Relaxed structures: P42/mnm TiO2(110) on C2/c Ta2O5(110)

4 cells of TiO2(110) on 2 of Ta2O5(110), with [1-1-1] along [1-10]; the film is strained by +0.5% and −4.9% in the plane and +1.1% along its normal. The learned potential PET-MAD placed the film on the substrate, for up to three pairs of terminations. DFT then relaxed up to 6 Å on each side of the interface, with the rest of the substrate held and the rest of the film rigid, and the same atoms of each slab alone.

The interface (176 O, 32 Ta and 48 Ti atoms), relaxed in r2SCAN+rVV10:
256
Lattice="-1.585 6.6548 0 -11.0218 0 0 0 0 51.2" pbc="T T F"
O -9.957 6.513 6.722
O -4.446 6.513 6.722
O -8.931 3.45 6.855
O -3.42 3.45 6.855
Ta -8.878 1.623 7.369
Ta -3.367 1.623 7.369
O -11.392 3.926 7.776
O -5.881 3.926 7.776
O -10.588 1.407 7.875
O -5.077 1.407 7.875
Ta -9.732 5.003 7.965
Ta -4.222 5.003 7.965
O -7.684 1.763 8.732
O -2.173 1.763 8.732
O -8.17 5.627 8.812
O -2.66 5.627 8.812
Ta -11.549 2.69 9.198
Ta -6.038 2.69 9.198
O -10.886 5.959 9.288
O -5.375 5.959 9.288
O -9.727 3.523 9.624
O -4.217 3.523 9.624
Ta -12.444 6.007 10.333
Ta -6.933 6.007 10.333
O -11.137 1.186 10.436
O -5.626 1.186 10.436
O -7.01 3.858 10.358
O -1.5 3.858 10.358
O -8.46 1.565 11.356
O -2.949 1.565 11.356
Ta -8.825 3.437 11.402
Ta -3.314 3.437 11.402
O -8.717 5.546 11.454
O -3.206 5.546 11.454
O -11.486 5.787 12.134
O -5.976 5.787 12.134
O -10.363 3.413 12.394
O -4.852 3.413 12.394
Ta -8.113 0.199 12.62
Ta -2.603 0.199 12.62
O -7.607 3.611 12.903
O -2.096 3.611 12.903
O -6.585 0.906 13.372
O -1.074 0.906 13.372
Ta -11.589 4.319 13.656
Ta -6.078 4.319 13.656
O -9.34 1.105 13.881
O -3.829 1.105 13.881
O -9.801 5.385 14.141
O -4.29 5.385 14.141
O -7.046 5.638 14.789
O -1.535 5.638 14.789
Ta -10.869 1.094 14.914
Ta -5.358 1.094 14.914
O -11.229 2.971 14.963
O -5.718 2.971 14.963
O -8.474 3.305 15.819
O -2.963 3.305 15.819
Ta -8.834 5.182 15.869
Ta -3.323 5.182 15.869
O -7.146 0.638 15.993
O -1.635 0.638 15.993
O -9.902 0.891 16.641
O -4.391 0.891 16.641
O -10.363 5.171 16.901
O -4.852 5.171 16.901
Ta -8.113 1.957 17.127
Ta -2.603 1.957 17.127
O -7.607 5.37 17.41
O -2.096 5.37 17.41
O -6.585 2.665 17.879
O -1.074 2.665 17.879
Ta -11.589 6.077 18.163
Ta -6.078 6.077 18.163
O -9.34 2.863 18.388
O -3.829 2.863 18.388
O -8.216 0.489 18.648
O -2.705 0.489 18.648
O -10.982 0.726 19.308
O -5.485 0.74 19.302
Ta -10.886 2.869 19.386
Ta -5.365 2.882 19.408
O -11.239 4.733 19.463
O -5.722 4.752 19.479
Ta -7.138 0.248 20.394
Ta -1.718 0.191 20.406
O -1.66 2.417 20.447
O -8.501 5.056 20.403
O -2.935 5.027 20.492
O -7.137 2.447 20.562
O -4.408 2.687 21.08
O -9.963 2.775 21.144
O -8.825 0.233 21.344
O -3.31 0.137 21.413
Ta -2.696 3.431 21.687
Ta -8.09 3.669 21.767
O -5.987 0.404 21.937
O -0.592 0.666 21.898
Ta -9.893 1.226 22.481
O -1.061 4.219 22.507
O -6.563 4.432 22.567
Ta -4.374 0.848 22.869
O -2.839 2.063 23.034
O -9.327 4.753 23.037
O -8.363 2.297 23.061
O -3.733 4.602 23.08
O -5.368 2.38 23.571
Ta -10.976 4.784 23.829
Ta -5.251 4.201 23.937
O -11.55 6.595 23.86
O -5.719 6.197 24.3
O -10.642 2.72 24.381
O -3.808 3.2 25.475
O -1.188 4.65 25.528
O -5.96 1.214 25.605
O -9.932 6.077 25.59
Ti -10.45 2.296 26.075
O -6.144 3.882 26.13
O -8.49 2.079 26.311
O -3.79 5.493 26.511
O -10.813 0.45 26.569
Ti -7.302 0.532 26.58
O -1.355 2.345 26.575
Ti -2.553 3.892 26.582
Ti -4.965 2.257 26.677
O -3.618 0.825 26.82
O -9.939 3.96 26.852
Ti -11.209 5.601 26.932
O -7.649 5.65 26.885
Ti -5.748 5.719 26.886
Ti -1.656 0.556 26.996
Ti -8.065 3.808 26.963
O -3.731 3.147 28.047
O -6.183 1.597 28.062
O -1.427 4.748 28.09
O -10.05 6.485 28.114
O -5.632 5.476 28.703
O -1.682 0.491 28.791
O -10.357 2.154 28.829
O -7.94 3.758 28.761
Ti -3.694 3.033 29.93
O -4.125 1.174 29.98
Ti -6.071 1.391 29.968
O -1.771 2.841 30.03
Ti -9.255 2.979 30.033
O -10.413 4.518 30.02
O -8.046 6.176 29.981
Ti -0.479 1.407 30.056
O -7.968 1.542 30.136
O -5.604 3.224 30.108
Ti -1.35 4.692 30.052
O -3.262 4.876 30.099
Ti -9.994 6.359 30.066
O -11.92 6.519 30.108
Ti -6.856 4.675 30.159
Ti -4.465 6.373 30.164
O -1.716 0.536 31.357
O -10.379 2.2 31.357
O -8.02 3.864 31.357
O -5.66 5.528 31.357
O -6.048 1.369 32.048
O -3.689 3.032 32.048
O -1.33 4.696 32.048
O -9.992 6.36 32.048
O -10.816 0.36 33.341
Ti -7.227 0.536 33.341
Ti -1.717 0.535 33.341
O -3.638 0.712 33.341
O -8.457 2.024 33.341
Ti -10.38 2.198 33.341
Ti -4.868 2.199 33.341
O -1.279 2.376 33.341
O -6.098 3.688 33.341
Ti -8.021 3.862 33.341
Ti -2.509 3.863 33.341
O -9.941 4.039 33.341
O -3.739 5.351 33.341
Ti -11.171 5.527 33.341
Ti -5.661 5.526 33.341
O -7.582 5.703 33.341
O -6.048 1.368 34.635
O -3.688 3.032 34.635
O -1.329 4.696 34.635
O -9.992 6.359 34.635
O -1.717 0.537 35.325
O -10.38 2.2 35.325
O -8.02 3.864 35.325
O -5.661 5.528 35.325
O -4.126 1.192 36.619
Ti -6.049 1.366 36.619
Ti -0.536 1.367 36.619
O -7.969 1.544 36.619
O -1.767 2.856 36.619
Ti -9.199 3.031 36.619
Ti -3.689 3.03 36.619
O -5.61 3.207 36.619
O -10.429 4.52 36.619
Ti -6.84 4.695 36.619
Ti -1.33 4.694 36.619
O -3.251 4.871 36.619
O -8.07 6.183 36.619
Ti -9.993 6.357 36.619
Ti -4.481 6.359 36.619
O -11.914 6.535 36.619
O -1.716 0.536 37.913
O -10.379 2.2 37.913
O -8.02 3.864 37.913
O -5.66 5.528 37.913
O -6.048 1.369 38.603
O -3.689 3.032 38.603
O -1.33 4.696 38.603
O -9.992 6.36 38.603
Ti -7.226 0.534 39.795
Ti -4.866 2.198 39.795
Ti -2.507 3.862 39.795
Ti -11.17 5.525 39.795
O -10.8 0.343 39.927
O -3.657 0.727 39.925
O -8.441 2.007 39.927
O -1.298 2.391 39.925
O -6.082 3.671 39.927
O -9.96 4.054 39.925
O -3.723 5.334 39.927
O -7.601 5.718 39.925
Ti -1.72 0.531 40.06
Ti -10.382 2.195 40.06
Ti -8.023 3.859 40.06
Ti -5.664 5.522 40.06
O -6.048 1.366 41.17
O -3.689 3.03 41.17
O -1.33 4.694 41.17
O -9.993 6.357 41.17
O -1.718 0.538 41.915
O -10.381 2.202 41.915
O -8.022 3.865 41.915
O -5.662 5.529 41.915
Ti -6.051 1.367 42.965
Ti -3.691 3.03 42.965
Ti -1.332 4.694 42.965
Ti -9.995 6.358 42.965
O -4.15 1.237 43.331
O -7.942 1.503 43.325
O -1.79 2.9 43.331
O -5.582 3.166 43.325
O -10.453 4.564 43.331
O -3.223 4.83 43.325
O -8.094 6.228 43.331
O -11.886 6.494 43.325
Ti -0.531 1.376 43.415
Ti -9.193 3.039 43.415
Ti -6.834 4.703 43.415
Ti -4.475 6.367 43.415
O -1.711 0.538 44.508
O -10.374 2.201 44.508
O -8.015 3.865 44.508
O -5.655 5.529 44.508

The strained slab of P42/mnm TiO2(110) alone (96 O and 48 Ti atoms), relaxed in r2SCAN+rVV10:
144
Lattice="-1.585 6.6548 0 -11.0218 0 0 0 0 33.6" pbc="T T F"
O -6.049 1.353 7.28
O -3.69 3.016 7.28
O -1.33 4.68 7.28
O -9.993 6.344 7.28
O -10.843 0.391 8.436
Ti -7.229 0.521 8.372
O -3.614 0.651 8.435
O -8.484 2.055 8.436
Ti -4.87 2.184 8.372
O -1.254 2.315 8.435
O -6.125 3.718 8.436
Ti -2.51 3.848 8.372
O -9.917 3.978 8.435
O -3.765 5.382 8.436
Ti -11.173 5.512 8.372
O -7.558 5.642 8.435
Ti -1.718 0.521 8.796
Ti -10.38 2.185 8.796
Ti -8.021 3.848 8.796
Ti -5.662 5.512 8.796
O -6.048 1.353 9.876
O -3.689 3.017 9.876
O -1.33 4.68 9.876
O -9.992 6.344 9.876
O -1.718 0.522 10.597
O -10.38 2.186 10.597
O -8.021 3.849 10.597
O -5.662 5.513 10.597
Ti -6.049 1.353 11.733
Ti -3.69 3.016 11.733
Ti -1.331 4.68 11.733
Ti -9.993 6.344 11.733
O -4.11 1.161 11.866
O -7.988 1.545 11.865
O -1.751 2.825 11.866
O -5.628 3.209 11.865
O -10.413 4.489 11.866
O -3.269 4.872 11.865
O -8.054 6.153 11.866
O -11.932 6.536 11.865
Ti -0.537 1.353 11.976
Ti -9.2 3.017 11.976
Ti -6.841 4.681 11.976
Ti -4.481 6.345 11.976
O -1.717 0.522 13.177
O -10.38 2.185 13.177
O -8.02 3.849 13.177
O -5.661 5.513 13.177
O -6.049 1.354 13.867
O -3.69 3.018 13.867
O -1.331 4.681 13.867
O -9.993 6.345 13.867
O -10.817 0.345 15.161
Ti -7.228 0.521 15.161
Ti -1.718 0.52 15.161
O -3.639 0.697 15.161
O -8.458 2.009 15.161
Ti -10.381 2.183 15.161
Ti -4.869 2.184 15.161
O -1.28 2.361 15.161
O -6.099 3.673 15.161
Ti -8.021 3.847 15.161
Ti -2.509 3.848 15.161
O -9.942 4.024 15.161
O -3.74 5.337 15.161
Ti -11.172 5.512 15.161
Ti -5.662 5.511 15.161
O -7.583 5.688 15.161
O -6.048 1.353 16.454
O -3.689 3.017 16.454
O -1.33 4.681 16.454
O -9.992 6.344 16.454
O -1.718 0.522 17.145
O -10.38 2.186 17.145
O -8.021 3.849 17.145
O -5.662 5.513 17.145
O -4.127 1.177 18.438
Ti -6.049 1.351 18.439
Ti -0.537 1.353 18.439
O -7.97 1.529 18.439
O -1.767 2.841 18.438
Ti -9.2 3.016 18.439
Ti -3.69 3.015 18.439
O -5.611 3.192 18.439
O -10.43 4.505 18.438
Ti -6.841 4.68 18.439
Ti -1.331 4.679 18.439
O -3.252 4.856 18.439
O -8.071 6.168 18.438
Ti -9.993 6.343 18.439
Ti -4.481 6.344 18.439
O -11.914 6.52 18.439
O -1.717 0.522 19.732
O -10.38 2.185 19.732
O -8.02 3.849 19.732
O -5.661 5.513 19.732
O -6.049 1.354 20.423
O -3.69 3.018 20.423
O -1.331 4.681 20.423
O -9.993 6.345 20.423
Ti -7.226 0.519 21.615
Ti -4.867 2.183 21.615
Ti -2.508 3.847 21.615
Ti -11.171 5.51 21.615
O -10.801 0.328 21.747
O -3.658 0.712 21.744
O -8.442 1.992 21.747
O -1.298 2.376 21.744
O -6.083 3.656 21.747
O -9.961 4.04 21.744
O -3.724 5.319 21.747
O -7.602 5.703 21.744
Ti -1.72 0.516 21.88
Ti -10.383 2.18 21.88
Ti -8.024 3.844 21.88
Ti -5.665 5.508 21.88
O -6.049 1.351 22.99
O -3.69 3.015 22.99
O -1.331 4.679 22.99
O -9.993 6.342 22.99
O -1.719 0.523 23.735
O -10.382 2.187 23.735
O -8.022 3.851 23.735
O -5.663 5.514 23.735
Ti -6.051 1.352 24.785
Ti -3.692 3.016 24.785
Ti -1.333 4.679 24.785
Ti -9.995 6.343 24.785
O -7.942 1.488 25.145
O -5.583 3.151 25.145
O -3.224 4.815 25.145
O -11.887 6.479 25.145
O -4.15 1.222 25.151
Ti -0.531 1.361 25.235
O -1.791 2.885 25.151
Ti -9.194 3.024 25.235
O -10.454 4.549 25.151
Ti -6.835 4.688 25.235
O -8.095 6.213 25.151
Ti -4.476 6.352 25.235
O -1.712 0.523 26.327
O -10.375 2.186 26.327
O -8.015 3.85 26.327
O -5.656 5.514 26.327
